CsRb3Br3I (Amm2)

CsRb3Br3I was derived from Fr4Br3I (Cmmm; itself a constructed crystal) by replacing Fr by Rb, then replacing 25% of the Rb by Cs in an ordered pattern.

We optimised the atoms and lattice with plane-wave r2SCAN in our DFT code, keeping the symmetry. We then ran G0W0@HSE06 (VASP) on the result. For comparison we relaxed it with PBEsol (our DFT code).

Computing times, on virtual CPUs of a shared Intel Xeon server
Method | k-points | One run
r2SCAN (our DFT code) | 3×3×5 | 86 s on 1 CPU
PBEsol (our DFT code) | 3×3×5 | 35 s on 1 CPU
r2SCAN+D3(BJ)-ATM (our DFT code) | 3×3×5 | 1.9 min on 1 CPU
HSE06 (our DFT code) | 2×2×3 | 76 s on 1 CPU
DD-PBE0 (our DFT code) | 2×2×3 | 2.2 min on 1 CPU
G0W0@HSE06 (VASP) | 1×1×2 | not given
evGW0@r2SCAN (VASP) | 2×2×2 | not given
One run is the wall time to compute the 8-atom cell from scratch, at fixed geometry with those k-points, plus any analysis of its bands, orbitals and charges, which differs between methods. One run of DD-PBE0 (our DFT code) leaves out the run for its permittivity.

The G0W0@HSE06 gap is rough, as its basis and k-mesh aren't fully converged. Spin-orbit coupling is left out of the properties listed below, though the crystal holds I. The formation energy's elemental references include the Br2 molecule and the I2 molecule.

Band gap (eV): r2SCAN gives 4.46, G0W0@HSE06 gives 6.41, PBEsol gives 3.86
Formation energy (eV/atom): r2SCAN gives −2.021, PBEsol gives −1.807
Volume per atom (Å³): r2SCAN gives 45.81, PBEsol gives 43.94
Mean static permittivity: r2SCAN gives 5.3, PBEsol gives 5.9
Bulk modulus (GPa): PBEsol gives 13
Harmonic-mean electron mass (m_e): r2SCAN gives 0.381, PBEsol gives 0.358

In r2SCAN the gap is direct; the valence edge is mainly I p; the conduction edge is mainly Rb s and Cs s. The self-consistent evGW0@r2SCAN in the program VASP gives a band gap of 6.58 eV.

At 0 K, r2SCAN finds no imaginary vibration at the zone centre. Its r2SCAN energy of mixing from Rb4Br3I and Cs4Br3I in the Cmmm structure is +6 meV/atom.

The crystal is orthorhombic, Amm2 (No. 38), with a = 5.061 Å, b = 14.263 Å, c = 10.154 Å. Its sites are Br 2b (1/2, 0, 0.9889), 4d (0, 0.2546, 0.2509); I 2b (1/2, 0, 0.5101); Cs 2a (0, 0, 0.2376); Rb 2a (0, 0, 0.7617), 4e (1/2, 0.2554, 0.4999).